Relaxed structures from a DFT study of these cases:
- N on O's site with added H near the interface of amorphous HfO2 on amorphous InGaZn4O7
- N on O's site near the interface of amorphous HfO2 on amorphous InGaZn4O7

They can include metastable forms and reference structures, such as a clean host or a free molecule. Learned potentials proposed many of the starting structures, and made any amorphous part.

A periodic cell (Ga11Hf40In11NO156Zn44, charge -1), relaxed in r2SCAN:
263
Lattice="11 0 0 0 11 0 0 0 26.5684" pbc="T T T"
O 4.38 8.603 0.147
O 10.941 7.102 0.548
O 2.943 6.466 0.675
In 1.469 2.492 0.849
O 6.77 8.954 0.914
O 9.715 9.483 0.864
Zn 7.347 7.092 1.117
Zn 0.158 10.765 1.057
O 6.181 5.533 1.32
Zn 5.907 1.774 1.415
O 1.277 4.457 1.476
Zn 2.866 8.352 1.479
O 1.863 9.948 1.499
O 5.168 10.963 1.523
In 7.99 10.494 1.587
O 10.86 1.556 2.021
Zn 4.436 6.01 1.976
Zn 3.328 0.046 2.163
Zn 10.167 7.917 2.177
O 7.807 1.425 2.318
O 2.633 1.848 2.476
Zn 5.546 9.124 2.518
O 5.396 3.228 2.55
O 8.901 4.109 2.682
Zn 6.921 4.344 2.712
Ga 9.306 2.346 2.786
O 8.43 7.247 2.776
O 4.247 7.787 2.89
Zn 1.482 5.163 3.216
O 3.462 5.404 3.607
O 0.128 6.502 3.639
O 7.053 9.947 3.579
Zn 0.996 1.834 3.713
In 3.757 3.205 3.743
O 10.277 9.171 3.895
O 4.003 10.58 4.013
In 9.044 5.708 4.119
Zn 5.804 0.251 4.37
O 1.737 3.515 4.437
O 9.992 1.87 4.516
Zn 8.232 8.722 4.498
O 7.093 4.872 4.626
Ga 3.621 7.017 4.632
O 2.205 8.35 4.562
Zn 10.174 10.931 4.73
Ga 0.419 7.951 4.754
O 5.06 2.071 5.026
O 1.282 0.288 5.086
Ga 2.753 10.024 5.171
Zn 6.422 3.35 5.542
O 8.296 7.194 5.661
O 5.073 7.367 5.711
O 10.075 4.961 5.847
Zn 1.077 4.697 5.908
Zn 9.59 3.07 6.119
Zn 6.548 6.124 6.112
O 8.906 10.341 6.082
O 2.42 6.097 6.241
O 6.024 10.85 6.366
Ga 1.198 1.369 6.626
O 0.113 7.931 6.562
O 7.816 2.386 6.681
Zn 5.377 8.989 6.716
Zn 4.694 1.319 6.761
Ga 7.721 0.495 6.904
O 0.504 3.025 6.926
O 5.352 4.485 6.884
O 3.309 9.475 6.881
In 9.488 6.57 7.314
O 2.865 1.111 7.361
Zn 10.249 9.571 7.383
Zn 3.738 5.334 7.511
Zn 1.996 7.678 7.555
O 0.05 0.367 7.669
O 7.656 5.522 7.938
O 6.36 8.378 8.318
O 5.218 2.005 8.514
Ga 2.678 10.478 8.454
In 6.472 3.716 8.553
O 7.722 0.287 8.718
Zn 0.702 3.922 8.724
O 10.732 5.602 8.721
O 9.414 8.398 8.747
O 3.448 6.935 8.841
O 1.405 9.158 8.782
O 2.659 4.154 8.906
Zn 3.349 2.368 9.257
Ga 0.24 0.972 9.413
Zn 4.639 8.359 9.428
In 6.793 6.539 9.548
Zn 5.766 0.506 9.581
O 4.188 10.252 9.59
O 2.047 0.812 9.801
O 10.704 2.649 9.798
In 7.74 9.379 9.792
O 5.39 5.037 9.898
In 10.957 8.987 10.326
Zn 8.279 1.369 10.408
O 10.108 10.924 10.359
O 7.329 3.11 10.471
In 3.405 5.501 10.474
Ga 10.299 5.949 10.451
O 6.089 8.063 10.824
O 8.448 6.169 10.853
O 4.073 2.067 11.1
O 0.532 7.152 11.08
O 6.917 10.978 11.061
In 3.318 0.012 11.54
O 8.973 8.912 11.501
Zn 8.381 4.323 11.627
O 10.4 4.596 11.718
Zn 10.742 2.676 11.76
Zn 5.788 2.777 11.853
O 1.573 9.822 11.908
O 3.73 6.972 12.037
O 2.276 4.655 12.063
Zn 2.075 7.979 12.148
Zn 9.431 10.684 12.241
O 9.096 1.638 12.266
Zn 2.716 2.731 12.392
Zn 8.311 7.431 12.532
Ga 5.197 8.005 12.516
O 4.716 9.785 12.593
O 0.984 1.884 12.972
Zn 6.366 10.87 12.959
Zn 0.559 5.492 13.051
O 5.066 4.153 13.163
O 6.551 7.087 13.395
O 3.539 0.929 13.523
N 6.388 1.757 13.521
O 8.197 4.171 13.564
Zn 3.451 5.171 13.638
Zn 1.076 10.933 13.692
Ga 8.163 2.294 13.809
O 1.4 7.156 13.765
Zn 6.466 5.13 13.931
O 9.551 6.717 13.872
O 10.22 10.023 13.874
Zn 10.756 8.174 14.302
O 7.151 9.609 14.275
O 2.911 3.261 14.382
O 10.931 4.33 14.641
Zn 4.064 10.275 14.597
Hf 4.732 2.241 14.697
O 4.492 8.237 14.743
O 2.151 9.759 14.907
Hf 1.105 2.733 14.977
O 9.246 1.569 15.141
Hf 9.254 5.293 15.311
Hf 8.726 10.368 15.341
Hf 2.561 7.745 15.426
O 3.065 5.787 15.47
Hf 6.49 7.876 15.504
O 0.926 0.905 15.625
O 7.23 5.925 15.59
O 4.756 0.686 16.023
O 5.062 3.767 16.069
O 0.616 7.976 16.149
O 8.447 8.373 16.099
O 8.182 3.808 16.245
O 7.519 0.478 16.545
O 10.208 10.034 16.621
O 1.828 3.326 16.815
Hf 1.27 10.296 16.858
O 5.353 6.562 17.021
O 5.862 9.104 17.016
Hf 3.375 4.648 17.134
O 9.788 6.049 17.117
Hf 8.719 2.095 17.187
O 2.871 8.775 17.21
Hf 6.575 4.73 17.36
Hf 10.05 8.056 17.434
Hf 5.833 0.068 17.667
O 1.923 0.699 18.089
O 10.242 3.532 18.051
Hf 4.452 7.924 18.19
O 10.121 1.053 18.295
O 7.223 2.84 18.314
O 2.966 6.232 18.357
Hf 0.891 2.31 18.508
O 4.877 4.276 18.524
O 0.287 9.398 18.641
O 7.661 5.809 18.745
O 8.723 8.654 18.919
O 7.463 0.252 19.019
O 4.712 9.875 18.974
O 5.071 1.485 19.215
O 2.298 3.792 19.235
Hf 9.546 5.112 19.175
O 0.282 6.841 19.345
Hf 9.342 10.601 19.552
O 5.607 7.412 19.839
Hf 4.173 3.225 20.093
Hf 1.827 5.665 20.102
Hf 7.187 1.972 20.295
Hf 7.636 7.675 20.295
O 8.628 3.622 20.365
Hf 1.037 8.754 20.362
O 0.606 1.987 20.515
O 2.37 10.298 20.558
Hf 4.332 10.958 20.563
O 10.919 4.662 20.737
O 2.72 7.564 20.66
O 8.959 1.106 20.843
O 8.958 6.392 20.939
O 5.886 3.394 21.115
O 10.854 10.329 21.051
O 3.31 1.656 21.19
O 3.569 4.998 21.206
O 8.329 9.502 21.291
O 6.142 0.507 21.435
Hf 9.985 2.729 21.564
Hf 4.668 7.358 21.676
Hf 1.56 0.702 21.833
O 4.685 9.428 21.9
O 10.935 7.972 22.062
O 6.686 7.97 22.166
O 1.386 5.917 22.325
Hf 10.203 5.881 22.468
O 7.856 2.524 22.679
O 5.735 5.864 22.652
Hf 6.573 10.026 22.716
Hf 9.862 9.852 22.841
O 10.821 1.139 22.946
O 1.728 3.247 22.965
Hf 6.533 4.048 22.974
O 1.625 9.711 23.005
O 10.289 3.924 23.202
Hf 2.949 4.67 23.154
O 8.265 5.471 23.444
O 3.555 7.25 23.374
Hf 1.527 7.701 23.451
O 4.615 3.463 23.632
O 8.264 10.871 23.565
O 2.344 0.981 23.783
O 8.818 8.25 23.782
Hf 7.09 7.059 24.099
O 5.714 0.578 24.234
Hf 0.529 2.454 24.485
O 10.951 6.71 24.474
O 6.04 8.874 24.512
Hf 7.747 1.494 24.659
O 10.764 9.66 24.732
Hf 4.051 1.865 24.849
Zn 9.128 4.128 24.897
O 2.455 5.649 24.882
O 7.171 3.565 24.979
Hf 1.826 10.415 25
O 9.534 2.08 25.113
O 5.581 6.1 25.265
O 2.135 8.396 25.278
Hf 3.892 7.146 25.488
O 2.387 2.891 25.589
Hf 9.839 8.082 25.638
O 10.973 4.095 25.736
O 3.651 0.006 25.764
O 8.177 6.984 25.911
O 0.805 0.862 26.052
Hf 5.549 10.166 26.07
O 7.274 0.38 26.325
Zn 5.899 4.385 26.278
O 5.1 2.583 26.37
Hf 1.081 5.626 26.413

A periodic cell (Ga11Hf40In11NO156Zn44, net moment 1 μB), relaxed in r2SCAN:
263
Lattice="11 0 0 0 11 0 0 0 26.5684" pbc="T T T"
O 4.386 8.614 0.141
O 10.942 7.114 0.552
O 2.947 6.475 0.663
In 1.46 2.513 0.846
O 6.771 8.968 0.912
O 9.712 9.495 0.87
Zn 7.337 7.107 1.112
Zn 0.152 10.781 1.053
O 6.171 5.548 1.315
Zn 5.898 1.793 1.425
O 1.28 4.476 1.477
Zn 2.857 8.365 1.452
O 1.86 9.964 1.48
O 5.166 10.978 1.52
In 7.986 10.512 1.581
O 10.851 1.571 2.025
Zn 4.423 6.018 1.969
Zn 3.323 0.06 2.151
Zn 10.162 7.927 2.176
O 7.796 1.442 2.31
O 2.621 1.86 2.474
Zn 5.535 9.143 2.502
O 5.396 3.24 2.579
O 8.896 4.126 2.68
Zn 6.92 4.367 2.697
Ga 9.294 2.361 2.776
O 8.42 7.259 2.783
O 4.237 7.803 2.877
Zn 1.468 5.18 3.218
O 3.449 5.422 3.611
O 0.112 6.514 3.649
O 7.045 9.959 3.576
Zn 0.982 1.844 3.714
In 3.732 3.216 3.736
O 10.257 9.182 3.905
O 3.99 10.587 4.006
In 9.041 5.716 4.122
Zn 5.789 0.245 4.375
O 1.715 3.53 4.44
O 9.957 1.883 4.517
Zn 8.208 8.696 4.452
O 7.085 4.889 4.623
Ga 3.62 7.05 4.604
O 2.191 8.36 4.571
Zn 10.141 10.945 4.721
Ga 0.402 7.965 4.762
O 5.027 2.068 5.032
O 1.271 0.304 5.089
Ga 2.74 10.038 5.165
Zn 6.365 3.37 5.474
O 8.272 7.206 5.671
O 5.049 7.389 5.714
Zn 1.047 4.701 5.913
O 10.047 4.971 5.862
Zn 9.564 3.077 6.104
Zn 6.527 6.151 6.098
O 8.896 10.396 6.104
O 2.382 6.103 6.261
O 6.012 10.854 6.378
Ga 1.184 1.365 6.636
O 0.091 7.946 6.569
O 7.769 2.432 6.729
Zn 5.369 8.994 6.741
Zn 4.677 1.31 6.768
Ga 7.693 0.512 6.933
O 0.463 3.01 6.922
O 5.351 4.511 6.878
O 3.299 9.504 6.881
In 9.465 6.588 7.326
O 2.853 1.144 7.395
Zn 10.207 9.577 7.371
Zn 3.711 5.31 7.475
Zn 1.992 7.677 7.542
O 0.095 0.32 7.699
O 7.626 5.538 7.973
O 6.353 8.355 8.345
In 6.587 3.662 8.415
O 5.233 2.027 8.504
Ga 2.665 10.474 8.461
O 7.707 0.287 8.746
Zn 0.648 3.906 8.712
O 10.688 5.588 8.729
O 3.494 6.916 8.836
O 9.409 8.402 8.751
O 1.454 9.107 8.823
O 2.611 4.162 8.877
Zn 3.317 2.37 9.207
Ga 0.234 0.946 9.436
Zn 4.639 8.373 9.447
Zn 5.754 0.546 9.614
In 6.735 6.473 9.61
O 4.196 10.265 9.588
O 2.039 0.79 9.826
O 10.675 2.621 9.8
In 7.719 9.355 9.798
O 5.34 4.908 10.031
In 10.959 8.962 10.319
Zn 8.26 1.365 10.44
O 7.361 3.133 10.411
In 3.283 5.534 10.441
O 10.106 10.898 10.385
Ga 10.28 5.938 10.463
O 8.429 6.139 10.879
O 6.049 8.011 10.857
O 4.064 2.107 11.042
O 0.55 7.121 11.067
O 6.907 10.978 11.087
Zn 5.554 3.372 11.349
O 8.95 8.881 11.501
In 3.33 10.995 11.523
Zn 8.411 4.285 11.641
O 10.414 4.573 11.717
Zn 10.748 2.648 11.757
O 1.584 9.799 11.911
O 2.286 4.607 12.059
O 3.711 6.903 12.093
Zn 2.065 7.962 12.182
Zn 9.416 10.649 12.248
O 9.082 1.623 12.298
Zn 2.707 2.671 12.388
Zn 8.291 7.412 12.555
Ga 5.167 7.961 12.576
O 4.721 9.76 12.59
O 0.977 1.839 12.967
Zn 6.389 10.812 12.96
Zn 0.557 5.457 13.067
O 5.133 3.961 13.183
O 6.534 7.004 13.404
O 3.614 0.942 13.464
O 8.184 4.123 13.561
Zn 3.456 5.119 13.615
Zn 1.068 10.875 13.682
O 1.389 7.115 13.781
N 6.544 1.563 13.871
Ga 8.301 2.289 13.911
O 9.537 6.692 13.888
O 10.214 9.987 13.877
Zn 6.469 5.068 13.969
Zn 10.754 8.133 14.333
O 7.191 9.539 14.254
O 2.87 3.236 14.377
O 10.91 4.303 14.629
Zn 4.063 10.26 14.574
Hf 4.692 2.251 14.721
O 4.52 8.207 14.714
O 2.179 9.699 14.865
Hf 1.056 2.681 14.98
O 9.42 1.595 15.214
Hf 9.261 5.276 15.341
O 3.104 5.755 15.441
Hf 2.58 7.711 15.428
Hf 8.751 10.312 15.364
Hf 6.505 7.847 15.516
O 1.024 0.833 15.588
O 7.24 5.894 15.605
O 4.734 0.678 16.014
O 5.045 3.767 16.061
O 8.471 8.353 16.119
O 8.184 3.769 16.236
O 0.647 7.942 16.167
O 7.521 0.504 16.464
O 10.249 10.003 16.624
O 1.802 3.305 16.797
Hf 1.317 10.273 16.867
O 5.374 6.584 17.017
O 5.883 9.117 16.997
Hf 3.352 4.634 17.136
O 9.803 6.031 17.129
Hf 8.726 2.074 17.233
O 2.907 8.785 17.189
Hf 6.584 4.725 17.378
Hf 10.099 8.033 17.474
Hf 5.849 0.078 17.649
O 1.945 0.696 18.087
O 10.236 3.515 18.074
Hf 4.472 7.931 18.19
O 10.164 1.033 18.287
O 7.231 2.884 18.334
O 2.96 6.244 18.319
Hf 0.902 2.302 18.512
O 4.87 4.286 18.509
O 7.668 5.815 18.74
O 0.323 9.397 18.654
O 7.52 0.32 18.944
O 8.74 8.671 18.916
O 4.742 9.89 18.96
O 5.088 1.495 19.199
O 2.308 3.809 19.203
Hf 9.55 5.11 19.185
O 0.272 6.846 19.318
Hf 9.368 10.606 19.559
O 5.623 7.425 19.836
Hf 4.179 3.234 20.088
Hf 1.829 5.675 20.088
Hf 7.199 1.995 20.305
Hf 7.651 7.694 20.299
O 8.634 3.641 20.388
Hf 1.061 8.772 20.383
O 0.625 1.998 20.519
Hf 4.347 10.973 20.549
O 2.74 7.568 20.629
O 2.388 10.31 20.564
O 10.934 4.672 20.736
O 8.974 1.123 20.833
O 8.968 6.404 20.937
O 5.888 3.412 21.109
O 10.87 10.345 21.056
O 3.325 1.668 21.183
O 3.559 4.994 21.193
O 8.34 9.519 21.28
O 6.165 0.508 21.407
Hf 10.003 2.739 21.568
Hf 4.678 7.378 21.674
Hf 1.575 0.716 21.843
O 4.696 9.446 21.89
O 10.943 7.983 22.064
O 6.698 7.987 22.164
O 1.393 5.935 22.317
Hf 10.207 5.893 22.471
O 5.736 5.88 22.641
O 7.846 2.529 22.67
Hf 6.58 10.041 22.715
Hf 9.875 9.866 22.849
O 10.829 1.149 22.946
O 1.725 3.248 22.956
Hf 6.536 4.064 22.973
O 1.629 9.719 23.009
Hf 2.945 4.675 23.145
O 10.292 3.937 23.203
O 8.267 5.484 23.441
O 3.559 7.28 23.367
Hf 1.529 7.707 23.464
O 4.616 3.478 23.63
O 8.272 10.884 23.558
O 2.353 0.991 23.788
O 8.825 8.264 23.783
Hf 7.097 7.074 24.097
O 5.717 0.59 24.223
Hf 0.531 2.465 24.488
O 10.949 6.717 24.479
O 6.042 8.886 24.506
Hf 7.749 1.506 24.653
O 10.769 9.673 24.739
Hf 4.054 1.882 24.853
Zn 9.131 4.141 24.9
O 2.45 5.672 24.864
O 7.174 3.576 24.974
Hf 1.832 10.427 25.009
O 9.536 2.092 25.108
O 5.588 6.11 25.256
O 2.136 8.407 25.288
Hf 3.901 7.159 25.478
O 2.389 2.91 25.587
Hf 9.84 8.096 25.643
O 10.977 4.104 25.741
O 3.657 0.023 25.766
O 8.178 6.998 25.912
O 0.807 0.879 26.053
Hf 5.552 10.179 26.063
O 7.277 0.387 26.315
Zn 5.901 4.398 26.269
O 5.104 2.599 26.377
Hf 1.083 5.642 26.407

A periodic cell (Ga11Hf40In11NO156Zn44, charge +1), relaxed in r2SCAN:
263
Lattice="11 0 0 0 11 0 0 0 26.5684" pbc="T T T"
O 4.386 8.613 0.14
O 10.937 7.111 0.55
O 2.945 6.473 0.673
In 1.454 2.506 0.856
O 6.754 8.954 0.936
O 9.707 9.488 0.875
Zn 7.341 7.1 1.127
Zn 0.144 10.777 1.056
O 6.179 5.539 1.324
Zn 5.918 1.783 1.424
O 1.874 9.969 1.427
O 1.272 4.469 1.478
Zn 2.866 8.361 1.474
O 5.178 10.974 1.517
In 7.986 10.494 1.604
O 10.848 1.56 2.023
Zn 4.425 6.01 1.98
Zn 3.327 0.058 2.14
Zn 10.158 7.916 2.183
O 7.791 1.434 2.314
O 2.628 1.851 2.473
O 5.382 3.244 2.54
Zn 5.532 9.132 2.541
O 8.887 4.114 2.682
Zn 6.915 4.351 2.719
Ga 9.294 2.35 2.789
O 8.417 7.248 2.783
O 4.236 7.789 2.886
Zn 1.469 5.167 3.222
O 3.455 5.404 3.609
O 0.113 6.503 3.641
O 7.049 9.95 3.586
Zn 0.986 1.835 3.713
In 3.74 3.208 3.745
O 10.265 9.168 3.901
O 4.003 10.568 3.988
In 9.041 5.708 4.123
Zn 5.796 0.251 4.373
O 1.723 3.517 4.437
O 9.974 1.867 4.517
Zn 8.225 8.726 4.517
O 7.083 4.863 4.626
Ga 3.612 7.018 4.632
O 2.196 8.347 4.555
Zn 10.166 10.931 4.729
Ga 0.411 7.949 4.758
O 5.052 2.072 5.015
O 1.282 0.289 5.078
Ga 2.751 10.022 5.155
Zn 6.416 3.342 5.547
O 8.273 7.184 5.669
O 5.065 7.366 5.71
Zn 1.061 4.692 5.911
O 10.061 4.956 5.852
Zn 9.579 3.064 6.122
Zn 6.535 6.12 6.112
O 8.895 10.338 6.082
O 2.405 6.095 6.246
O 6.014 10.849 6.37
Ga 1.193 1.362 6.621
O 0.099 7.923 6.564
O 7.803 2.386 6.702
Zn 5.373 8.985 6.717
Zn 4.682 1.316 6.752
Ga 7.711 0.491 6.906
O 0.49 3.013 6.926
O 5.353 4.495 6.885
O 3.308 9.48 6.868
In 9.48 6.559 7.32
O 2.86 1.117 7.369
Zn 10.234 9.56 7.375
Zn 3.722 5.317 7.497
Zn 1.983 7.66 7.556
O 0.065 0.339 7.669
O 7.65 5.512 7.954
O 6.359 8.367 8.326
Ga 2.674 10.466 8.437
O 5.218 2.006 8.505
In 6.485 3.704 8.541
O 7.718 0.268 8.723
Zn 0.691 3.905 8.72
O 10.736 5.593 8.721
O 3.458 6.916 8.85
O 9.415 8.387 8.75
O 1.425 9.131 8.794
O 2.652 4.141 8.899
Zn 3.343 2.354 9.236
Ga 0.238 0.953 9.408
Zn 4.636 8.354 9.418
Zn 5.766 0.493 9.549
In 6.778 6.518 9.565
O 4.188 10.247 9.578
O 2.044 0.797 9.805
O 10.69 2.627 9.795
In 7.737 9.36 9.786
O 5.402 4.989 9.948
In 10.96 8.967 10.317
Zn 8.302 1.353 10.396
Ga 10.305 5.934 10.449
O 10.108 10.905 10.36
O 7.338 3.086 10.474
In 3.402 5.483 10.46
O 6.065 8.044 10.835
O 8.451 6.155 10.858
O 4.074 2.056 11.094
O 0.53 7.138 11.097
O 6.898 10.991 11.059
O 8.955 8.902 11.501
In 3.299 10.992 11.509
Zn 8.399 4.306 11.612
O 10.413 4.575 11.715
Zn 10.761 2.653 11.753
Zn 5.778 2.812 11.78
O 1.578 9.793 11.915
O 2.293 4.624 12.06
O 3.738 6.902 12.108
Zn 2.078 7.947 12.162
Zn 9.435 10.664 12.238
O 9.105 1.621 12.27
Zn 2.724 2.709 12.382
Zn 8.324 7.408 12.527
Ga 5.191 7.986 12.529
O 4.692 9.768 12.584
Zn 6.339 10.866 12.912
O 1.004 1.854 12.965
Zn 0.529 5.489 13.062
O 5.108 4.085 13.191
O 6.563 7.101 13.42
O 3.585 0.924 13.513
N 6.396 1.785 13.498
O 8.186 4.161 13.55
Zn 3.455 5.179 13.61
Zn 1.064 10.898 13.687
Ga 8.202 2.296 13.807
O 1.394 7.135 13.782
Zn 6.484 5.143 13.932
O 9.559 6.691 13.868
O 10.215 10.007 13.876
Zn 10.748 8.159 14.307
O 7.118 9.701 14.256
O 2.921 3.239 14.363
O 10.92 4.304 14.641
Zn 4.066 10.259 14.591
Hf 4.728 2.258 14.726
O 4.493 8.239 14.748
O 2.161 9.744 14.899
Hf 1.1 2.714 14.973
O 9.264 1.568 15.141
Hf 9.257 5.282 15.325
Hf 8.728 10.384 15.344
Hf 2.557 7.732 15.44
O 3.093 5.773 15.451
Hf 6.467 7.859 15.54
O 0.931 0.885 15.61
O 7.231 5.916 15.601
O 4.766 0.684 16.009
O 5.06 3.769 16.078
O 8.432 8.387 16.063
O 8.178 3.796 16.238
O 0.614 7.983 16.153
O 7.514 0.5 16.536
O 10.201 10.038 16.628
O 1.833 3.314 16.795
Hf 1.275 10.291 16.863
O 5.366 6.594 17.018
O 5.863 9.12 17.024
Hf 3.368 4.647 17.143
O 9.785 6.056 17.114
Hf 8.716 2.098 17.204
O 2.87 8.787 17.211
Hf 6.584 4.737 17.377
Hf 10.043 8.062 17.436
Hf 5.836 0.081 17.674
O 1.926 0.702 18.082
O 10.244 3.538 18.055
Hf 4.447 7.943 18.202
O 10.131 1.056 18.296
O 7.227 2.865 18.324
O 2.961 6.247 18.332
Hf 0.895 2.314 18.51
O 4.879 4.296 18.524
O 0.283 9.399 18.642
O 7.67 5.825 18.751
O 8.715 8.664 18.91
O 7.477 0.278 19.006
O 4.713 9.889 18.979
O 5.075 1.498 19.213
O 2.307 3.808 19.211
Hf 9.559 5.12 19.185
O 0.272 6.84 19.335
Hf 9.346 10.604 19.56
O 5.612 7.417 19.837
Hf 4.174 3.235 20.093
Hf 1.829 5.677 20.094
Hf 7.193 1.985 20.298
Hf 7.64 7.673 20.292
O 8.635 3.634 20.372
Hf 1.046 8.768 20.362
O 0.617 1.995 20.516
O 2.732 7.574 20.638
O 2.376 10.308 20.568
Hf 4.338 10.973 20.57
O 10.933 4.667 20.739
O 8.964 1.12 20.844
O 8.959 6.393 20.957
O 5.888 3.404 21.115
O 10.861 10.341 21.053
O 3.315 1.67 21.193
O 3.568 5.005 21.199
O 8.336 9.512 21.287
O 6.153 0.517 21.431
Hf 9.997 2.738 21.564
Hf 4.674 7.373 21.674
Hf 1.565 0.711 21.842
O 4.694 9.439 21.902
O 10.947 7.984 22.058
O 6.695 7.976 22.16
O 1.391 5.933 22.32
Hf 10.216 5.897 22.476
O 5.753 5.875 22.645
O 7.862 2.535 22.69
Hf 6.593 10.027 22.701
Hf 9.881 9.853 22.848
O 10.827 1.155 22.954
O 1.734 3.258 22.974
Hf 6.524 4.054 22.968
O 1.614 9.729 23.021
O 10.302 3.936 23.201
Hf 2.953 4.692 23.151
O 3.558 7.248 23.369
O 8.273 5.459 23.481
Hf 1.533 7.713 23.457
O 4.616 3.479 23.635
O 8.277 10.873 23.566
O 2.356 0.991 23.793
O 8.833 8.243 23.773
Hf 7.095 7.075 24.102
O 5.723 0.602 24.236
Hf 0.543 2.467 24.49
O 10.957 6.722 24.474
O 6.056 8.889 24.505
Hf 7.736 1.479 24.66
O 10.765 9.671 24.748
Hf 4.048 1.876 24.844
Zn 9.124 4.117 24.877
O 2.454 5.657 24.881
O 7.164 3.557 24.988
Hf 1.83 10.425 25.023
O 9.525 2.119 25.116
O 5.588 6.107 25.262
O 2.146 8.405 25.279
Hf 3.893 7.149 25.489
O 2.404 2.897 25.605
Hf 9.842 8.093 25.646
O 10.981 4.101 25.732
O 3.663 0.028 25.768
O 8.161 7.019 25.921
O 0.793 0.884 26.046
Hf 5.552 10.174 26.064
O 7.29 0.363 26.323
Zn 5.91 4.407 26.279
O 5.14 2.6 26.372
Hf 1.081 5.636 26.417
